Relaxed structures: P4/nmm WO3(001) on F-43m AlP(100)

1 cell of WO3(001) on 2 of AlP(100), with [010] along [001]; the film is strained by +3.0% and +3.0% in the plane and −4.2% along its normal. The learned potential PET-MAD placed the film on the substrate, for up to three pairs of terminations. DFT then relaxed up to 6 Å on each side of the interface, with the rest of the substrate held and the rest of the film rigid, and the same atoms of each slab alone.

The strained slab of P4/nmm WO3(001) alone (36 O and 12 W atoms), relaxed in r2SCAN+rVV10:
48
Lattice="3.8633 3.8633 0 -3.8633 3.8633 0 0 0 35.84" pbc="T T F"
O 0.001 5.814 6.541
W 0.188 5.973 8.214
O 0.052 0.098 8.349
O -1.826 1.973 8.32
O 1.933 1.964 8.418
O 0.046 3.85 8.381
W 0.154 2.078 8.681
O 0.051 2.017 10.424
O 0.074 5.793 10.382
W 0.212 5.622 12.18
O -1.829 1.874 12.311
O -3.733 3.854 12.324
O 0.107 3.859 12.347
O -1.831 5.76 12.341
W 0.186 1.768 12.397
O 0.084 1.938 14.231
O 0.107 5.784 14.179
W 0.184 5.627 16.002
O -1.829 1.874 16.065
O -3.733 3.854 16.078
O 0.107 3.859 16.101
O -1.831 5.76 16.095
W 0.186 1.768 16.151
O 0.107 5.784 17.933
O 0.084 1.938 17.985
O -1.829 1.874 19.819
O -3.733 3.854 19.832
W 0.184 5.627 19.756
O -1.831 5.76 19.849
W 0.186 1.768 19.905
O 0.107 3.859 19.855
O 0.084 1.938 21.739
O 0.107 5.784 21.687
W 0.184 5.627 23.51
O -1.829 1.874 23.573
O -3.733 3.854 23.587
O 0.107 3.859 23.61
O -1.831 5.76 23.603
W 0.186 1.768 23.66
O 0.067 1.95 25.483
O 0.062 5.9 25.469
W 0.161 5.76 27.205
O -1.928 1.989 27.486
O 0.058 3.98 27.452
O -3.797 3.868 27.588
O -1.818 5.846 27.555
W 0.195 1.856 27.66
O 0.018 2.068 29.331

The interface (14 Al, 36 O, 14 P and 12 W atoms), relaxed in r2SCAN+rVV10:
76
Lattice="3.8633 3.8633 0 -3.8633 3.8633 0 0 0 53.76" pbc="T T F"
P -1.929 3.616 6.764
P 1.932 4.116 6.764
Al -1.928 5.798 6.792
Al -3.862 3.863 8.172
Al 0 3.86 8.174
P 0.017 1.929 9.565
P -0.017 5.794 9.562
Al -1.929 5.796 10.939
Al 1.932 5.794 10.914
P -1.932 3.863 12.291
P 1.932 3.863 12.291
Al 0 0 13.657
Al 0 3.863 13.657
P 0 1.932 15.023
P 0 5.795 15.023
Al -1.932 1.932 16.389
Al 1.932 1.932 16.389
P -1.932 3.863 17.755
P 1.932 3.863 17.755
Al -0.006 7.713 19.07
Al 0.007 3.861 19.179
P -0.053 1.831 20.487
P 0.088 5.881 20.503
Al -1.918 5.788 21.728
Al -1.877 2.007 22.033
P 1.114 3.809 22.97
P -1.124 4.025 23.201
O -0.356 1.278 24.431
Al 0.638 2.724 25.01
O 1.156 4.318 25.926
O -0.456 6.656 25.985
W -0.78 0.781 26.172
O 1.283 1.393 26.16
O -0.93 2.908 26.212
W -0.747 4.805 26.375
O -0.722 0.899 28.012
O -0.592 4.904 28.111
W -0.828 1.07 30.012
O -0.724 2.921 30.016
O -2.608 4.88 30.029
O -0.702 6.782 30.046
W -0.83 4.936 30.102
O 1.261 4.857 30.052
O -0.678 0.994 31.884
O -0.66 4.834 31.936
W -0.835 1.07 33.707
O -0.724 2.921 33.77
O -2.608 4.88 33.783
O 1.261 4.857 33.806
O -0.702 6.782 33.8
W -0.83 4.936 33.856
O -0.678 0.994 35.638
O -0.66 4.834 35.69
W -0.835 1.07 37.461
O -0.724 2.921 37.524
O -2.608 4.88 37.538
W -0.83 4.936 37.611
O 1.261 4.857 37.56
O -0.702 6.782 37.554
O -0.678 0.994 39.392
O -0.66 4.834 39.444
W -0.835 1.07 41.215
O -0.724 2.921 41.278
O -2.608 4.88 41.292
O 1.261 4.857 41.315
O -0.702 6.782 41.308
W -0.83 4.936 41.365
O -0.562 0.948 43.174
O -0.648 4.816 43.188
W -0.702 1.047 44.91
O -0.609 2.822 45.191
O 1.382 4.808 45.157
O -2.594 4.816 45.293
O -0.615 6.795 45.26
W -0.742 4.944 45.365
O -0.53 4.768 47.036
